Relaxed crystal structures

Cu3NbS4 (P-43m), relaxed in HSEsol:
{"group": "P-43m", "cell": {"a": 5.471}, "sites": [["Cu", "3c", 0, 0.5, 0.5], ["Nb", "1b", 0.5, 0.5, 0.5], ["S", "4e", 0.2588, 0.2588, 0.2588]]}
